Relaxed structures: amorphous SiO2/HfO2 with an oxide layer of 50% Pa and 50% Ti

Each slab has the added oxide between SiO2 below and HfO2 above. Learned potentials melted, quenched and relaxed it. DFT then relaxed only its middle, for up to 12 steps.

A slab (Hf24O114Pa4Si24Ti4), relaxed in r2SCAN:
170
Lattice="10.5 0 0 0 10.5 0 0 0 30" pbc="T T F"
O 8.393 4.509 5.438
O 8.244 7.063 5.428
O 7.973 9.884 5.512
O 0.347 5.81 5.649
O 7.394 2.097 5.78
O 5.726 4.216 5.913
O 3.001 4.612 5.942
Si 9.213 5.822 5.964
O 9.852 1.128 6.116
Si 7.237 3.66 6.216
Si 8.248 0.815 6.288
Si 8.273 8.459 6.269
O 0.649 3.451 6.359
O 4.195 2.248 6.549
Si 1.443 4.853 6.452
Si 4.308 3.884 6.636
O 9.821 8.393 6.706
Si 0.405 1.994 6.996
O 1.873 1.411 7.247
O 1.326 9.439 7.516
Si 3.43 1.327 7.637
O 9.158 5.789 7.591
O 7.431 8.527 7.685
O 3.8 10.243 7.741
O 7.784 0.582 7.842
O 7.485 3.846 7.829
O 1.698 5.361 7.983
Si 0.031 8.687 8.109
O 4.382 4.26 8.24
O 3.086 7.684 8.303
O 10.147 2.132 8.392
Si 2.68 9.255 8.364
Si 8.338 4.94 8.687
Si 7.905 9.722 8.723
Si 1.965 6.646 8.922
O 0.535 7.417 8.979
O 3.798 1.893 9.109
O 9.495 9.501 9.053
Si 4.249 3.374 9.606
O 7.587 6.011 9.622
O 9.185 4.068 9.752
Si 9.822 2.6 9.885
O 2.285 9.633 9.887
O 6.982 9.702 10.062
O 2.509 6.375 10.385
O 3.017 3.92 10.501
O 8.925 1.444 10.587
O 5.524 3.421 10.609
O 0.571 2.806 10.905
Si 7.838 6.225 11.219
Si 1.733 9.618 11.399
O 0.461 0.08 11.588
O 6.987 7.55 11.573
Si 7.11 9.15 11.614
Si 9.444 0.531 11.843
Ti 1.883 3.61 11.804
O 9.325 6.331 11.812
Si 2.107 6.707 11.91
O 1.343 8.13 11.907
O 7.3 4.881 11.966
Si 6.04 3.875 12.103
O 8.564 9.705 12.073
O 2.947 10.261 12.241
O 1.321 5.345 12.389
O 2.779 2.403 12.808
O 3.408 6.871 12.826
O 6.086 9.617 12.798
O 6.571 2.595 12.947
O 4.917 4.75 12.869
O 9.276 1.491 13.15
Si 2.939 0.891 13.382
Pa 9.673 5.552 13.842
Si 4.361 5.982 13.785
Ti 7.928 2.159 14.138
O 4.342 0.686 14.206
O 5.425 7.103 14.312
O 1.818 0.632 14.502
O 7.993 6.748 14.456
O 8.278 3.89 14.636
O 0.21 7.076 14.642
Ti 5.692 9.982 14.562
O 0.654 4.234 14.731
O 7.041 0.639 15.011
O 3.588 5.284 15.001
Si 6.711 7.134 15.326
O 8.945 1.912 15.938
O 6.852 8.721 15.851
O 3.662 2.525 16.244
Pa 2.194 4.219 16.221
O 4.609 9.697 16.238
Pa 2.784 0.653 16.423
O 9.321 5.496 16.428
Hf 8.475 0.068 16.578
Ti 8.662 3.7 16.625
O 6.328 6.182 16.566
Hf 10.463 7.094 16.625
O 9.7 9.076 16.581
O 1.206 2.29 16.763
O 1.611 6.118 16.945
O 1.817 9.325 16.911
O 7.039 3.404 17.317
O 7.099 0.308 18.107
Pa 5.555 9.148 18.132
O 9.71 0.583 18.233
O 9.676 3.524 18.235
O 4.478 0.713 18.367
O 4.352 7.362 18.367
O 2.05 4.028 18.538
Hf 5.863 5.801 18.455
Hf 0.617 9.47 18.527
O 1.938 0.692 18.621
Hf 5.867 2.287 18.634
O 4.785 4.044 18.582
O 6.93 7.713 18.715
O 10.105 7.686 18.72
Hf 0.888 2.418 18.816
O 7.619 5.368 19.284
O 2.249 9.046 19.847
O 7.466 2.319 19.852
Hf 8.648 0.607 20.006
Hf 8.523 7.217 20.04
Hf 3.376 0.582 20.13
Hf 8.829 3.954 20.066
Hf 3.323 4.205 20.134
Hf 3.408 7.471 20.223
O 4.78 9.351 20.305
O 4.862 2.165 20.433
O 10.132 2.257 20.448
O 2.311 2.352 20.439
O 4.847 5.847 20.412
O 0.016 10.141 20.377
O 8.111 9.287 20.459
O 9.843 5.575 20.633
O 2.209 5.942 20.665
O 7.189 6.691 21.601
O 9.519 7.649 21.848
O 8.88 3.545 22.053
O 3.775 4.019 22.115
O 6.406 0.637 22.224
O 6.304 4.084 22.233
O 3.843 7.489 22.239
Hf 10.201 9.549 22.189
O 3.793 0.639 22.274
O 9.113 0.742 22.252
Hf 0.352 6.108 22.44
O 1.021 4.112 22.457
Hf 5.283 2.366 22.61
Hf 5.389 5.899 22.64
Hf 10.451 2.31 22.717
O 1.093 0.453 22.782
O 1.115 8.056 22.987
Hf 5.19 9.578 22.953
Hf 7.964 7.32 23.312
O 5.989 7.847 23.442
Hf 7.875 4.012 23.636
O 9.268 5.745 23.648
Hf 7.743 0.699 23.788
Hf 2.569 4.115 23.76
O 8.703 9.22 23.751
Hf 2.669 0.835 23.921
Hf 2.809 7.461 23.897
O 6.637 2.451 24.118
O 6.838 5.686 24.138
O 3.916 2.436 24.151
O 3.994 5.727 24.159
O 1.54 5.87 24.201
O 1.438 2.445 24.322
O 9.112 2.369 24.27
O 3.37 9.416 24.345
O 6.127 10.256 24.528

A slab (Hf24O114Pa4Si24Ti4), relaxed in r2SCAN:
170
Lattice="10.5 0 0 0 10.5 0 0 0 29" pbc="T T F"
O 4.413 2.258 5.06
O 3.94 5.146 5.11
O 2.058 3.404 5.249
O 4.41 7.723 5.364
O 2.868 0.084 5.521
O 1.858 6.798 5.519
O 5.436 10.142 5.452
Si 3.628 3.621 5.594
O 9.622 7.086 5.568
O 7.02 7.79 5.726
Si 4.308 0.776 5.809
O 0.536 1.276 5.758
Si 3.434 6.524 5.846
O 0.703 9.109 5.939
Si 5.616 8.594 6.015
O 10.113 3.799 6.09
Si 0.883 2.815 6.178
O 7.891 5.193 6.199
Si 0.564 7.515 6.196
Si 8.194 6.815 6.32
Si 1.424 10.497 6.257
O 8.135 2.381 6.911
Si 8.693 3.921 6.863
O 3.928 3.719 7.183
O 4.317 1.161 7.4
O 3.536 6.479 7.456
O 5.439 8.671 7.632
O 1.507 2.741 7.694
O 0.491 7.145 7.792
O 1.609 0.13 7.879
O 6.822 0.281 7.929
O 8.406 7.182 7.9
Si 4.563 2.6 8.137
Si 7.302 1.797 8.195
O 6.127 2.892 8.235
O 8.848 4.271 8.424
Si 1.221 1.483 8.681
Si 9.74 7.282 8.839
Si 6.03 9.64 8.783
Si 3.628 5.91 8.989
O 10.192 1.456 9.191
O 2.318 5.032 9.349
O 5.091 5.272 9.437
O 4.044 2.755 9.613
O 9.881 8.671 9.616
O 7.839 1.823 9.727
O 7.043 8.838 9.729
O 4.871 10.254 9.718
Si 9.289 4.668 9.91
O 9.682 6.217 10.005
O 2.016 1.35 10.076
O 0.191 3.962 10.327
Si 9.205 1.405 10.476
O 3.727 6.841 10.455
Si 3.177 2.177 10.815
Si 1.623 4.59 10.774
O 8.096 4.442 10.982
Si 5.089 5.92 10.97
Si 9.585 8.98 11.183
O 9.112 10.49 11.171
O 6.264 6.929 11.319
Si 6.854 8.409 11.279
Si 4.523 10.202 11.319
O 2.49 3.442 11.543
O 3.184 9.346 11.515
O 4.13 1.242 11.719
O 9.386 2.271 11.839
O 1.518 5.835 11.775
O 8.33 8.236 11.898
O 0.409 8.692 12.018
O 5.867 9.506 11.968
O 5.038 4.935 12.248
Pa 2.202 7.742 12.43
Ti 8.554 3.681 12.56
O 9.77 4.778 13.259
O 4.03 7.5 13.402
O 7.243 3.521 13.855
O 4.637 2.777 14.016
Ti 5.36 4.32 14.027
O 4.392 10.408 13.973
O 1.927 1.565 14.31
O 2.045 8.81 14.431
O 0.343 6.869 14.469
Si 10.394 5.317 14.639
Ti 3.639 1.375 14.734
O 1.257 4.46 14.995
O 4.088 5.297 15.017
Pa 4.146 8.689 15.169
O 9.594 2.33 15.257
Hf 0.963 2.522 15.751
Hf 7.74 2.825 15.809
Ti 0.991 8.003 15.783
O 9.39 5.116 15.867
O 6.502 1.319 16.008
O 6.269 4.369 15.983
O 3.27 0.068 16.122
O 3.093 3.013 16.234
O 5.948 8.962 16.168
O 2.729 7.295 16.31
O 0.087 9.416 16.362
Pa 2.92 5.032 16.648
O 0.917 3.966 17.495
O 0.616 6.761 17.491
O 1.076 1.386 17.604
O 8.41 1.254 17.728
O 8.17 3.79 17.652
Pa 6.43 10.428 17.661
Hf 6.528 5.189 17.823
O 4.705 6.081 17.776
O 8.069 6.446 17.817
O 8.236 9.228 17.751
Hf 9.778 5.202 17.906
O 4.644 1.305 17.973
Hf 2.896 0.161 18.058
Hf 9.964 10.294 18.109
O 4.126 9.109 18.218
O 1.447 9.42 18.613
O 2.993 3.761 19.022
Hf 1.136 2.736 19.247
O 6.217 3.731 19.172
Hf 8.205 2.494 19.31
Hf 4.693 7.524 19.287
Hf 0.979 7.643 19.342
Hf 8.076 7.845 19.303
Hf 4.582 2.619 19.416
O 6.335 8.887 19.355
O 9.889 3.764 19.488
O 9.805 8.911 19.612
O 6.527 1.227 19.762
O 9.957 1.227 19.767
O 2.789 1.282 19.807
O 6.4 6.396 19.781
O 9.863 6.382 19.76
O 2.82 6.795 19.76
O 1.126 2.395 21.439
O 4.627 2.392 21.436
O 8.128 2.392 21.436
O 1.126 7.645 21.446
O 4.626 7.643 21.441
O 8.131 7.642 21.444
O 1.129 5.119 21.638
O 4.627 5.119 21.637
O 8.13 5.117 21.636
O 1.129 10.367 21.636
O 4.629 10.367 21.633
O 8.133 10.366 21.636
Hf 2.879 0.982 21.921
Hf 6.381 0.98 21.921
Hf 9.88 0.982 21.923
Hf 2.878 6.233 21.929
Hf 6.38 6.231 21.927
Hf 9.879 6.233 21.93
Hf 1.128 3.645 23.024
Hf 4.628 3.643 23.022
Hf 8.129 3.643 23.022
Hf 1.129 8.898 23.029
Hf 4.629 8.896 23.025
Hf 8.131 8.895 23.027
O 9.876 2.35 23.395
O 2.881 2.351 23.392
O 6.379 2.351 23.39
O 6.379 4.791 23.45
O 2.884 7.602 23.401
O 6.376 7.603 23.396
O 9.877 7.6 23.404
O 2.878 10.044 23.448
O 6.38 10.044 23.448
O 2.877 4.791 23.452
O 9.879 4.79 23.452
O 9.881 10.042 23.452

A slab (Hf24O114Pa4Si24Ti4), relaxed in r2SCAN:
170
Lattice="10.5 0 0 0 10.5 0 0 0 30" pbc="T T F"
O 0.461 9.756 5.456
O 0.655 1.933 5.561
O 9.621 7.134 5.651
O 3.019 0.403 5.888
O 9.746 4.379 5.955
Si 1.363 0.512 6.065
Si 9.87 8.713 6.149
O 8.379 9.39 6.139
Si 10.28 2.947 6.546
Si 9.252 5.818 6.598
O 5.738 10.232 6.568
Si 4.124 10.233 6.946
O 7.651 5.815 7.004
O 3.642 8.702 7.006
O 8.962 2.128 7.084
O 4.944 6.432 7.082
Si 7.14 9.61 7.196
O 2.16 6.698 7.545
O 0.056 8.493 7.602
O 1.25 0.537 7.681
Si 3.674 7.267 7.717
Si 6.43 6.566 7.797
O 0.745 3.134 7.861
O 6.796 8.162 7.86
O 10.139 5.967 7.955
Si 0.728 7.141 8.197
O 7.773 0.113 8.309
O 4.055 0.388 8.439
Si 8.644 1.46 8.536
Si 0.999 1.764 8.718
O 10.078 1.272 9.32
O 6.143 5.999 9.318
O 3.961 7.389 9.312
O 2.252 1.813 9.718
O 0.983 7.389 9.739
O 7.928 2.348 9.751
Si 3.361 0.62 9.853
Si 4.813 6.373 10.233
O 2.637 9.753 10.336
O 3.741 5.239 10.664
O 4.46 0.955 10.99
Si 8.412 2.381 11.332
Si 0.622 7.115 11.26
O 0.572 5.555 11.546
O 9.787 3.259 11.56
O 5.28 7.057 11.602
O 9.651 7.71 11.552
O 8.711 0.856 11.836
Si 2.05 9.514 11.822
O 2.049 3.542 11.892
O 0.65 10.3 11.86
Si 3.4 4.456 12.061
O 1.752 7.945 12.114
O 4.678 3.503 12.179
Si 0.544 4.081 12.193
O 7.21 2.922 12.296
O 5.648 9.522 12.363
Si 4.623 0.258 12.454
Si 9.849 0.168 12.739
Si 5.887 7.984 12.746
O 7.431 7.645 12.9
O 3.14 10.155 12.879
Si 9.004 7.83 13.029
Si 5.805 2.88 13.118
O 5.296 1.346 13.448
O 3.255 5.426 13.361
O 9.325 9.344 13.526
O 0.438 4.21 13.808
O 10.402 1.176 13.871
O 9.588 6.661 13.967
O 5.23 7.653 14.196
O 5.738 3.683 14.531
O 8.431 4.075 14.908
Ti 9.876 5.139 14.918
O 2.796 1.869 15.081
Ti 3.141 5.987 15.132
O 1.867 7.122 15.524
Pa 1.035 0.91 15.611
O 6.916 6.139 15.721
Si 5.851 7.347 15.684
Ti 6.924 4.312 15.921
O 2.771 4.542 16.166
O 6.716 2.187 16.315
O 4.484 6.717 16.343
O 9.476 7.987 16.274
O 4.576 0.159 16.405
O 10.472 2.67 16.359
O 6.527 8.665 16.375
O 9.224 0.21 16.48
Pa 4.387 2.167 16.538
O 0.176 5.437 16.6
O 1.413 9.645 16.819
Hf 0.671 7.613 17.142
O 5.339 4.197 17.206
Ti 8.307 8.909 17.259
Pa 8.47 1.918 17.387
Hf 1.307 3.819 17.433
O 1.993 1.682 17.526
O 8.151 4.211 17.513
Hf 5.108 9.671 18.096
O 7.184 10.399 18.231
O 8.022 7.576 18.484
O 5.442 7.685 18.531
O 4.493 1.485 18.592
Pa 4.555 5.647 18.611
O 10.276 9.154 18.55
O 2.962 3.837 18.725
Hf 1.297 0.013 18.81
O 2.869 6.829 18.771
O 10.101 1.346 18.909
O 10.474 6.727 18.887
O 3.23 9.564 18.904
O 0.087 4.051 19.008
Hf 8.875 5.464 19.021
O 7.185 2.288 19.195
O 6.763 5.487 19.547
Hf 3.64 2.523 20.167
O 5.643 9.521 20.197
Hf 7.105 0.398 20.258
Hf 6.791 7.713 20.252
O 4.795 4.153 20.401
Hf 3.055 8.099 20.433
Hf 10.188 8.153 20.398
Hf 10.223 2.674 20.453
O 1.346 9.465 20.541
O 1.689 1.836 20.639
Hf 6.743 3.603 20.618
O 8.716 4.131 20.593
O 8.302 9.287 20.552
O 8.649 6.761 20.892
O 4.876 6.954 20.892
O 5.381 1.662 20.989
O 1.516 6.989 21.008
O 8.635 1.526 21.068
O 3.346 2.836 22.574
O 6.848 2.837 22.575
O 10.349 2.835 22.577
O 3.349 8.086 22.572
O 6.852 8.088 22.571
O 10.351 8.088 22.571
O 3.348 0.309 22.767
O 6.851 0.311 22.769
O 10.348 0.308 22.771
O 3.349 5.56 22.77
O 6.847 5.559 22.769
O 10.346 5.559 22.771
Hf 1.598 1.423 23.059
Hf 5.099 1.424 23.056
Hf 8.6 1.424 23.06
Hf 1.598 6.673 23.055
Hf 5.098 6.675 23.056
Hf 8.596 6.673 23.057
Hf 3.348 4.087 24.159
Hf 6.846 4.087 24.159
Hf 10.347 4.087 24.161
Hf 3.348 9.337 24.157
Hf 6.849 9.338 24.157
Hf 10.348 9.335 24.158
O 1.598 2.791 24.532
O 5.098 2.791 24.529
O 8.599 2.792 24.532
O 1.598 8.041 24.526
O 5.101 8.043 24.527
O 8.598 8.042 24.528
O 1.598 5.233 24.582
O 5.098 5.233 24.584
O 8.594 5.233 24.585
O 1.599 10.482 24.584
O 5.098 10.483 24.581
O 8.598 10.484 24.586

A slab (Hf24O114Pa4Si24Ti4), relaxed in r2SCAN:
170
Lattice="10.5 0 0 0 10.5 0 0 0 30" pbc="T T F"
O 3.448 8.718 5.442
O 0.634 7.739 5.597
O 6.03 9.548 5.572
O 8.596 8.468 5.931
O 4.009 0.845 6.039
O 7.993 0.663 6.204
Si 2.166 7.961 6.168
Si 4.506 9.771 6.154
O 9.42 3.087 6.322
Si 7.485 9.611 6.345
O 9.349 5.873 6.414
O 2.666 6.396 6.394
O 3.148 3.468 6.506
Si 9.773 7.464 6.487
O 10.472 0.589 6.588
Si 9.185 1.55 6.882
Si 3.411 1.947 7.101
Si 9.834 4.478 7.127
Si 2.521 4.906 7.102
O 0.948 4.583 7.276
O 1.863 9.152 7.283
Si 1.078 0.036 7.644
O 2.069 1.305 7.759
O 4.611 9.432 7.751
O 7.209 9.273 7.908
O 10.144 7.732 8.063
O 4.399 2.02 8.399
O 8.902 1.745 8.482
O 3.348 5.159 8.46
O 9.188 4.302 8.616
Si 5.838 8.989 8.706
O 0.243 10.16 8.984
O 5.655 7.423 9.094
Si 10.237 8.681 9.404
Si 8.971 2.978 9.495
Si 3.884 2.229 9.931
Si 3.404 4.981 10.073
O 5.931 9.748 10.134
O 2.259 2.227 10.183
O 7.583 3.057 10.289
O 8.918 9.073 10.305
O 10.297 2.953 10.429
O 4.352 3.7 10.36
O 0.848 8.045 10.416
Si 5.738 6.633 10.535
O 1.915 4.716 10.716
O 6.901 5.508 10.654
O 4.193 6.176 10.764
O 4.363 1.139 10.981
Si 1.276 3.24 10.952
Si 7.331 4.154 11.477
O 2.213 10.063 11.47
O 6.041 7.651 11.729
Si 6.019 9.247 11.685
Si 1.229 8.801 11.816
Si 8.929 9.866 11.759
O 9.076 0.989 11.873
Si 3.55 0.261 12.076
O 8.696 3.963 12.37
O 7.427 9.67 12.381
O 6.112 3.821 12.459
O 10.276 9.242 12.464
O 4.702 9.719 12.507
O 1.079 2.905 12.582
O 2.071 7.904 12.839
Ti 9.503 2.369 13
O 3.05 1.219 13.291
Si 1.687 1.891 13.826
O 0.366 0.993 13.985
O 6.17 1.375 13.971
Ti 5.843 3.162 14.11
Si 2.087 7.947 14.475
O 8.811 2.353 14.602
O 4.186 3.71 14.565
O 5.959 6.446 14.822
O 0.991 6.814 14.859
O 8.555 9.935 14.905
Ti 6.854 0.047 15.008
O 3.552 7.552 15.041
O 5.667 9.205 15.019
O 1.616 9.383 15.021
O 1.827 2.71 15.192
Si 5.131 7.704 15.383
O 6.853 3.788 15.488
Hf 10.351 10.136 15.648
O 8.573 6.503 15.673
Ti 10.248 6.632 16.165
Pa 3.236 3.75 16.403
Hf 6.858 5.698 16.489
O 6.88 1.04 16.634
Hf 8.279 2.545 16.571
O 4.131 1.803 16.772
O 0.51 4.996 16.831
O 9.969 1.144 16.886
O 10.314 8.366 16.891
O 5.5 7.569 16.971
O 4.989 4.728 17.057
O 8.37 4.43 17.288
Pa 5.162 0.979 18.358
O 3.267 3.56 18.535
O 3.904 9.655 18.478
O 8.754 2.483 18.656
Pa 10.172 4.626 18.735
O 9.06 6.537 18.673
O 6.124 2.89 18.842
O 6.468 6.162 18.758
O 6.389 9.733 18.803
O 1.056 9.921 18.773
O 0.868 2.765 18.851
O 3.856 6.36 18.904
O 1.076 6.51 18.901
O 9.036 9.844 18.862
Hf 5.119 7.993 18.966
Hf 10.178 1.039 19.097
Hf 10.255 8.178 19.09
Hf 4.972 4.666 19.206
O 3.617 1.315 19.997
Hf 2.315 2.959 20.318
Pa 2.532 9.889 20.265
Hf 7.555 2.753 20.368
O 8.775 4.534 20.397
Hf 2.432 6.341 20.37
Hf 7.726 6.355 20.36
Hf 7.691 9.84 20.384
O 3.652 8.125 20.569
O 8.854 8.077 20.644
O 6.308 1.05 20.74
O 8.854 1.099 20.694
O 1.037 4.624 20.744
O 3.581 4.583 20.742
O 6.303 7.995 20.731
O 1.096 1.127 20.802
O 6.298 4.59 20.84
O 1.068 8.176 20.797
O 7.424 2.846 22.483
O 2.175 2.856 22.482
O 2.177 6.344 22.477
O 7.426 6.348 22.48
O 2.177 9.847 22.481
O 7.427 9.842 22.482
O 4.899 2.845 22.675
O 10.147 2.85 22.673
O 4.901 6.345 22.673
O 10.15 6.348 22.67
O 4.901 9.844 22.673
O 10.152 9.851 22.675
Hf 0.765 1.101 22.965
Hf 6.016 1.095 22.966
Hf 0.768 4.599 22.963
Hf 6.016 4.597 22.965
Hf 0.768 8.097 22.961
Hf 6.019 8.095 22.966
Hf 3.431 2.847 24.064
Hf 8.681 2.847 24.066
Hf 3.432 6.345 24.061
Hf 8.684 6.346 24.063
Hf 3.432 9.844 24.063
Hf 8.682 9.845 24.064
O 2.138 1.103 24.435
O 7.388 1.096 24.436
O 2.139 4.603 24.439
O 7.391 4.599 24.436
O 2.14 8.096 24.433
O 7.391 8.097 24.439
O 4.578 1.093 24.488
O 9.829 1.098 24.491
O 4.581 4.596 24.489
O 9.832 4.598 24.489
O 4.581 8.095 24.489
O 9.832 8.096 24.485

A slab (Hf24O114Pa4Si24Ti4), relaxed in r2SCAN:
170
Lattice="10.5 0 0 0 10.5 0 0 0 29" pbc="T T F"
O 6.463 9.793 5.115
O 0.962 0.732 5.169
O 8.982 10.395 5.176
O 3.79 0.089 5.397
O 9.45 2.54 5.417
O 8.366 7.775 5.353
O 7.145 3.904 5.496
O 9.337 5.275 5.726
Si 7.912 9.303 5.694
Si 9.97 1.032 5.776
O 4.889 5.607 5.799
O 4.597 8.189 5.843
Si 2.286 0.317 6.033
O 4.737 3.018 6.039
Si 5.062 9.721 5.953
Si 8.681 3.822 6.064
Si 5.747 4.28 6.231
Si 9.066 6.73 6.408
Si 4.341 6.861 6.704
O 0.046 7.358 6.738
O 1.889 9.407 6.745
O 2.49 1.681 6.906
O 2.732 6.909 7.05
Si 3.699 2.698 7.229
Si 1.471 7.931 7.302
O 7.829 9.237 7.328
O 9.979 0.842 7.392
O 5.452 10.163 7.492
O 8.748 3.639 7.684
O 8.011 6.479 7.668
O 3.157 4.156 7.769
O 6.177 4.528 7.782
O 5.326 6.929 8.014
O 4.516 2.015 8.448
O 0.675 4.201 8.408
Si 6.609 5.971 8.388
Si 6.807 9.943 8.383
O 7.678 0.781 8.783
Si 9.309 0.885 8.9
Si 9.729 3.706 8.92
O 1.379 8.023 8.925
Si 2.17 4.27 9.025
O 9.791 2.259 9.591
O 2.324 5.668 9.765
O 6.446 9.199 9.75
O 6.862 6.181 9.915
Si 4.016 2.191 10.032
O 2.621 3.056 10.004
O 9.053 4.699 9.961
O 9.817 10.347 10.047
Si 1.525 7.004 10.17
O 0.016 6.692 10.68
O 3.698 0.816 10.813
O 5.098 2.873 11.034
Si 9.542 5.553 11.213
O 2.38 7.532 11.419
Si 6.631 9.181 11.365
Si 6.631 6.314 11.486
Si 9.654 9.984 11.635
O 8.199 9.261 11.721
O 5.503 5.245 11.808
O 6.108 7.759 11.908
O 8.202 6.111 11.998
O 0.438 9.081 11.974
O 5.711 10.279 12.091
Si 4.165 0.268 12.286
Si 5.626 3.713 12.313
O 10.119 4.598 12.374
Si 1.876 8.599 12.518
O 7.188 3.325 12.606
O 3.048 9.672 12.607
O 9.624 0.501 12.911
O 4.168 1.196 13.614
O 4.867 3.746 13.759
Pa 8.568 4.373 13.85
O 1.698 8.03 14.018
O 6.765 5.703 14.055
Hf 9.081 0.36 14.828
O 4.617 8.492 14.996
O 7.595 9.541 15.045
O 8.883 2.308 15.067
O 10.254 4.691 15.155
Pa 5.365 5.083 15.39
O 2.693 3.346 15.586
O 3.277 5.959 15.599
Pa 3.844 1.574 15.72
O 7.71 4.339 15.87
Pa 2.72 8.117 15.856
Ti 6.17 8.858 15.936
O 2.662 10.349 15.94
Ti 1.507 4.765 16.087
O 10.261 10.452 16.308
O 5.448 0.007 16.447
O 1.003 6.646 16.404
O 5.974 6.915 16.442
O 5.296 3.141 16.466
Ti 9.191 3.425 16.593
O 0.538 3.233 16.813
O 9.096 2.263 18.011
O 1.618 8.557 17.967
O 6.772 8.755 17.983
O 3.974 1.512 18.13
O 1.627 4.898 18.117
O 9.577 4.975 18.129
O 4.224 8.454 18.073
O 4.331 5.156 18.165
O 9.595 8.43 18.198
Hf 0.346 10.159 18.221
O 6.6 1.599 18.346
O 6.774 5.04 18.256
Hf 0.354 6.767 18.366
O 1.119 1.569 18.53
Hf 5.61 3.376 18.542
Hf 5.659 6.817 18.479
Hf 5.561 10.394 18.532
Ti 0.464 3.321 18.742
Hf 8.135 1.627 19.72
Hf 3.02 5.073 19.699
Hf 8.243 5.084 19.7
Hf 2.96 8.528 19.679
Hf 8.222 8.631 19.656
Hf 2.778 1.49 19.761
O 1.829 6.796 19.795
O 7.13 6.918 19.863
O 1.802 10.175 19.868
O 9.58 10.433 19.893
O 1.843 3.367 20.042
O 7.099 3.362 20.047
O 7.06 10.3 19.985
O 4.342 3.328 20.134
O 9.636 6.745 20.134
O 4.305 10.299 20.144
O 9.664 3.339 20.185
O 4.368 6.823 20.165
O 3.235 1.576 21.82
O 8.488 1.581 21.805
O 3.235 5.065 21.826
O 8.488 5.077 21.805
O 3.237 8.563 21.819
O 8.49 8.575 21.803
O 0.512 1.577 22.015
O 5.758 1.577 22.003
O 0.513 5.075 22.018
O 5.76 5.075 22.009
O 0.516 8.578 22.01
O 5.761 8.573 21.999
Hf 4.64 3.325 22.305
Hf 9.897 3.328 22.297
Hf 4.643 6.823 22.304
Hf 9.898 6.827 22.293
Hf 4.645 10.324 22.296
Hf 9.9 10.327 22.294
Hf 1.98 1.573 23.406
Hf 7.228 1.578 23.388
Hf 1.978 5.072 23.41
Hf 7.232 5.078 23.39
Hf 1.98 8.573 23.404
Hf 7.231 8.577 23.385
O 0.828 3.325 23.834
O 3.271 3.318 23.783
O 6.08 3.327 23.825
O 8.519 3.331 23.762
O 0.827 6.828 23.83
O 3.27 6.822 23.778
O 6.08 6.83 23.825
O 8.52 6.831 23.757
O 0.829 10.325 23.832
O 3.272 10.319 23.767
O 6.08 10.327 23.818
O 8.519 10.328 23.755
